Relaxed structures: P63/mcm Hf5Si3(0001) on P-3m1 PdTe2(0001)

1 cell of Hf5Si3(0001) on 4 of PdTe2(0001), with [2-1-10] along [11-20]; the film is strained by +3.4% and +3.4% in the plane and −1.3% along its normal. The learned potential PET-MAD placed the film on the substrate, for up to three pairs of terminations. DFT then relaxed up to 6 Å on each side of the interface, with the rest of the substrate held and the rest of the film rigid, and the same atoms of each slab alone.

The interface (25 Hf, 12 Pd, 15 Si and 24 Te atoms), relaxed in r2SCAN+rVV10:
76
Lattice="8.1114 0 0 -4.0557 7.0247 0 0 0 40.32" pbc="T T F"
Te 2.026 1.171 6.688
Te 6.081 1.171 6.688
Te -0.002 4.683 6.688
Te 4.054 4.683 6.688
Pd 2.026 3.511 8.057
Pd 6.082 3.511 8.057
Pd -0.002 7.024 8.057
Pd 4.054 7.024 8.057
Te -0.003 2.341 9.4
Te 4.053 2.341 9.4
Te -2.031 5.853 9.4
Te 2.025 5.853 9.4
Te 2.028 1.171 11.862
Te 6.083 1.171 11.862
Te 0 4.683 11.862
Te 4.056 4.683 11.862
Pd 0 0 13.229
Pd 4.056 0 13.229
Pd -2.028 3.512 13.229
Pd 2.028 3.512 13.229
Te 0 2.342 14.597
Te 4.056 2.342 14.597
Te -2.028 5.854 14.597
Te 2.028 5.854 14.597
Te 0.006 4.618 16.77
Te 2.068 1.187 17.006
Te 4.127 4.75 17.03
Te 6 1.115 17.061
Pd 1.977 3.625 18.075
Pd 0 6.846 18.248
Pd -1.946 3.525 18.326
Pd -0.002 0.009 18.362
Te -1.82 5.83 19.927
Te -0.806 1.767 20.178
Te 3.251 2.85 20.232
Te 1.493 5.815 20.942
Hf 1.508 1.05 21.464
Hf 5.604 3.552 21.484
Hf 6.591 0.57 22.924
Si 3.995 1.536 23.024
Hf 2.561 4.036 22.963
Hf -0.549 5.813 22.954
Si -0.068 3.044 23.053
Si 4.692 5.811 23.05
Hf 1.538 1.127 24.258
Hf 5.569 3.465 24.263
Si 7.175 1.537 25.601
Si 3.109 3.065 25.628
Si -1.643 5.81 25.626
Hf 4.557 0.548 25.657
Hf 0.515 4.057 25.664
Hf 3.58 5.801 25.662
Hf 1.523 1.12 26.985
Hf 5.579 3.462 26.985
Hf 6.61 0.564 28.329
Si 4.001 1.518 28.331
Si -0.061 3.066 28.331
Hf 2.55 4.017 28.331
Hf -0.535 5.804 28.33
Si 4.684 5.801 28.33
Hf 1.524 1.119 29.713
Hf 5.578 3.462 29.714
Hf 4.551 0.558 30.974
Si 7.165 1.525 31.029
Si 3.11 3.055 31.028
Hf 0.493 4.021 30.974
Si -1.651 5.803 31.029
Hf 3.575 5.805 30.974
Hf 1.524 1.121 32.585
Hf 5.575 3.459 32.585
Hf 6.558 0.469 33.532
Hf 2.496 4.123 33.526
Hf -0.423 5.803 33.529
Si 4.025 1.475 33.613
Si -0.035 3.105 33.612
Si 4.644 5.803 33.612

The strained slab of P63/mcm Hf5Si3(0001) alone (25 Hf and 15 Si atoms), relaxed in r2SCAN+rVV10:
40
Lattice="8.1114 0 0 -4.0557 7.0247 0 0 0 25.6" pbc="T T F"
Hf 1.484 1.124 6.804
Hf 5.597 3.429 6.804
Si 3.992 1.528 7.991
Si -0.074 3.04 8.036
Si 4.696 5.806 7.989
Hf 6.605 0.56 8.268
Hf 2.586 3.988 8.292
Hf -0.582 5.818 8.293
Hf 1.539 1.13 9.458
Hf 5.577 3.482 9.457
Hf 4.549 0.593 10.813
Si 7.168 1.534 10.837
Hf 0.509 4.05 10.831
Hf 3.607 5.82 10.813
Si 3.108 3.097 10.87
Si -1.615 5.824 10.87
Hf 1.53 1.134 12.178
Hf 5.586 3.476 12.178
Hf 6.617 0.578 13.522
Si 4.008 1.532 13.524
Si -0.054 3.08 13.524
Hf 2.557 4.031 13.524
Hf -0.528 5.818 13.523
Si 4.691 5.815 13.523
Hf 1.53 1.133 14.906
Hf 5.584 3.476 14.907
Hf 4.558 0.572 16.168
Si 7.172 1.539 16.222
Si 3.116 3.069 16.221
Hf 0.5 4.035 16.167
Si -1.644 5.817 16.222
Hf 3.582 5.819 16.167
Hf 1.531 1.135 17.778
Hf 5.582 3.473 17.778
Hf 6.565 0.483 18.725
Hf 2.502 4.137 18.72
Hf -0.416 5.817 18.722
Si 4.032 1.489 18.806
Si -0.029 3.119 18.805
Si 4.651 5.817 18.805

The interface (25 Hf, 12 Pd, 15 Si and 24 Te atoms), relaxed in r2SCAN+rVV10:
76
Lattice="8.1114 0 0 -4.0557 7.0247 0 0 0 40.96" pbc="T T F"
Te 2.026 1.171 6.658
Te 6.081 1.171 6.658
Te -0.002 4.683 6.658
Te 4.054 4.683 6.658
Pd 2.026 3.511 8.026
Pd 6.082 3.511 8.026
Pd -0.002 7.024 8.026
Pd 4.054 7.024 8.026
Te -0.003 2.341 9.369
Te 4.053 2.341 9.369
Te -2.031 5.853 9.369
Te 2.025 5.853 9.369
Te 2.028 1.171 11.832
Te 6.083 1.171 11.832
Te 0 4.683 11.832
Te 4.056 4.683 11.832
Pd 0 0 13.199
Pd 4.056 0 13.199
Pd -2.028 3.512 13.199
Pd 2.028 3.512 13.199
Te 0 2.342 14.566
Te 4.056 2.342 14.566
Te -2.028 5.854 14.566
Te 2.028 5.854 14.566
Te 2.112 1.068 16.882
Te 6.118 1.325 16.887
Te 3.885 4.659 16.892
Te -0.041 4.681 17.438
Pd -4.053 7.023 18.153
Pd 4.11 0.131 18.353
Pd 2.076 3.403 18.383
Pd 5.927 3.499 18.415
Te 2.046 6.457 19.93
Te 0.456 2.029 19.959
Te -2.57 5.603 19.977
Te 4.04 2.344 20.212
Hf -0.006 4.702 20.516
Hf 5.11 0.565 22.371
Hf 1.987 2.35 22.373
Hf 5.083 4.124 22.369
Si 2.447 5.032 22.443
Si -1.499 6.622 22.438
Si -0.921 2.422 22.457
Hf 0.009 0.008 23.445
Hf 0.02 4.694 23.562
Hf 3.068 0.605 25.03
Si 0.883 2.348 24.981
Hf 3.04 4.111 25.047
Si -2.448 5.122 24.974
Si 1.607 6.62 24.985
Hf 6.104 2.359 25.052
Hf 0.015 0.011 26.309
Hf 0.015 4.693 26.346
Hf 5.095 0.567 27.699
Si -0.883 2.35 27.698
Hf 2.01 2.354 27.698
Hf 5.1 4.138 27.697
Si 2.49 5.092 27.699
Si -1.571 6.64 27.699
Hf 0.01 0.011 29.077
Hf 0.012 4.692 29.05
Hf 3.032 0.553 30.39
Si 0.905 2.328 30.387
Hf 6.141 2.357 30.389
Hf 3.026 4.145 30.389
Si -2.483 5.102 30.388
Si 1.614 6.65 30.388
Hf 0.015 4.694 31.719
Hf 0.007 0.012 31.973
Hf 5.059 0.629 32.898
Hf 2.073 2.358 32.898
Hf 5.073 4.082 32.902
Si -0.845 2.414 33.1
Si 2.42 5.088 33.099
Si -1.535 6.582 33.094
Hf 0.007 4.704 34.363

The strained slab of P63/mcm Hf5Si3(0001) alone (25 Hf and 15 Si atoms), relaxed in r2SCAN+rVV10:
40
Lattice="8.1114 0 0 -4.0557 7.0247 0 0 0 26.88" pbc="T T F"
Hf 0.013 4.702 6.782
Si -0.901 2.416 7.979
Si 2.461 5.054 7.978
Si -1.518 6.63 7.996
Hf 2.032 2.359 8.227
Hf 5.09 4.13 8.228
Hf 5.093 0.597 8.256
Hf 0.004 0.013 9.153
Hf 0.03 4.703 9.405
Hf 3.044 0.575 10.743
Si 0.909 2.33 10.746
Hf 6.156 2.356 10.737
Hf 3.038 4.162 10.741
Si -2.47 5.13 10.753
Si 1.618 6.652 10.766
Hf 0.014 0.022 12.068
Hf 0.019 4.693 12.083
Hf 5.096 0.567 13.442
Si -0.882 2.35 13.441
Hf 2.01 2.354 13.441
Hf 5.1 4.138 13.44
Si 2.491 5.093 13.441
Si -1.571 6.64 13.441
Hf 0.01 0.011 14.82
Hf 0.013 4.692 14.793
Hf 3.032 0.553 16.133
Si 0.906 2.328 16.13
Hf 6.141 2.357 16.131
Hf 3.027 4.145 16.132
Si -2.483 5.103 16.131
Si 1.614 6.65 16.13
Hf 0.015 4.694 17.462
Hf 0.008 0.012 17.716
Hf 5.059 0.63 18.64
Hf 2.074 2.358 18.641
Hf 5.074 4.082 18.645
Si -0.844 2.414 18.843
Si 2.421 5.088 18.842
Si -1.535 6.582 18.837
Hf 0.007 4.705 20.106

The interface (25 Hf, 12 Pd, 15 Si and 24 Te atoms), relaxed in r2SCAN+rVV10:
76
Lattice="8.1114 0 0 -4.0557 7.0247 0 0 0 40.96" pbc="T T F"
Te 2.026 1.171 6.764
Te 6.081 1.171 6.764
Te -0.002 4.683 6.764
Te 4.054 4.683 6.764
Pd 2.026 3.511 8.133
Pd 6.082 3.511 8.133
Pd -0.002 7.024 8.133
Pd 4.054 7.024 8.133
Te -0.003 2.341 9.476
Te 4.053 2.341 9.476
Te -2.031 5.853 9.476
Te 2.025 5.853 9.476
Te 2.028 1.171 11.938
Te 6.083 1.171 11.938
Te 0 4.683 11.938
Te 4.056 4.683 11.938
Pd 0 0 13.305
Pd 4.056 0 13.305
Pd -2.028 3.512 13.305
Pd 2.028 3.512 13.305
Te 0 2.342 14.673
Te 4.056 2.342 14.673
Te -2.028 5.854 14.673
Te 2.028 5.854 14.673
Te 2.056 1.14 17.045
Te 6.056 1.19 17.007
Te -0.051 4.635 17.029
Te 4.015 4.734 17.017
Pd -0.017 0.032 18.379
Pd 2.015 3.495 18.369
Pd 6.024 3.501 18.38
Pd 0.038 6.982 18.39
Te 3.941 2.241 19.809
Te -0.043 2.461 19.816
Te 2.164 5.779 19.813
Te -1.994 5.808 20.129
Hf 3.152 0.615 22.191
Hf -0.906 4.026 22.203
Hf 4.015 5.869 22.169
Si 0.562 1.53 22.34
Si 4.573 3.143 22.319
Si 1.16 5.838 22.365
Hf 6.154 1.172 23.324
Hf 2.094 3.493 23.354
Si 3.693 1.578 24.824
Si -0.372 3.079 24.831
Si 2.964 5.842 24.816
Hf 1.073 0.57 24.914
Hf 5.151 4.107 24.89
Hf 0.067 5.835 24.925
Hf 6.165 1.161 26.171
Hf 2.097 3.51 26.177
Hf 3.132 0.601 27.559
Si 0.523 1.556 27.561
Si 4.572 3.104 27.561
Hf -0.928 4.055 27.561
Si 1.206 5.838 27.56
Hf 4.098 5.842 27.56
Hf 6.156 1.157 28.907
Hf 2.101 3.5 28.907
Si 3.681 1.552 30.238
Si -0.375 3.104 30.235
Si 2.999 5.84 30.236
Hf 1.066 0.607 30.252
Hf 5.121 4.048 30.252
Hf 0.113 5.841 30.251
Hf 6.159 1.157 31.636
Hf 2.099 3.499 31.636
Hf 3.13 0.594 32.794
Hf -0.928 4.069 32.793
Hf 4.104 5.843 32.792
Si 0.508 1.581 33.023
Si 4.56 3.077 33.023
Si 1.24 5.843 33.027
Hf 6.158 1.17 34.289
Hf 2.094 3.501 34.29

The strained slab of P63/mcm Hf5Si3(0001) alone (25 Hf and 15 Si atoms), relaxed in r2SCAN+rVV10:
40
Lattice="8.1114 0 0 -4.0557 7.0247 0 0 0 25.6" pbc="T T F"
Si 0.559 1.431 6.68
Si 4.606 3.128 6.708
Si 1.108 5.798 6.685
Hf 3.132 0.572 6.879
Hf -0.932 3.997 6.871
Hf 4.069 5.79 6.869
Hf 6.166 1.104 7.8
Hf 2.073 3.462 7.798
Hf 1.061 0.569 9.402
Si 3.697 1.551 9.37
Si -0.37 3.046 9.378
Hf 5.139 4.049 9.403
Hf 0.109 5.803 9.404
Si 2.969 5.801 9.378
Hf 6.158 1.126 10.69
Hf 2.099 3.47 10.689
Hf 3.128 0.564 12.076
Si 0.519 1.518 12.078
Si 4.569 3.066 12.078
Hf -0.932 4.017 12.078
Si 1.202 5.8 12.077
Hf 4.094 5.804 12.077
Hf 6.152 1.12 13.424
Hf 2.097 3.462 13.424
Hf 1.062 0.569 14.769
Si 3.677 1.514 14.755
Si -0.379 3.066 14.752
Hf 5.117 4.011 14.769
Hf 0.109 5.803 14.768
Si 2.995 5.802 14.753
Hf 6.155 1.119 16.153
Hf 2.095 3.461 16.153
Hf 3.126 0.556 17.311
Hf -0.932 4.031 17.31
Hf 4.1 5.805 17.309
Si 0.504 1.543 17.54
Si 4.556 3.039 17.54
Si 1.237 5.806 17.544
Hf 6.154 1.132 18.806
Hf 2.09 3.464 18.807
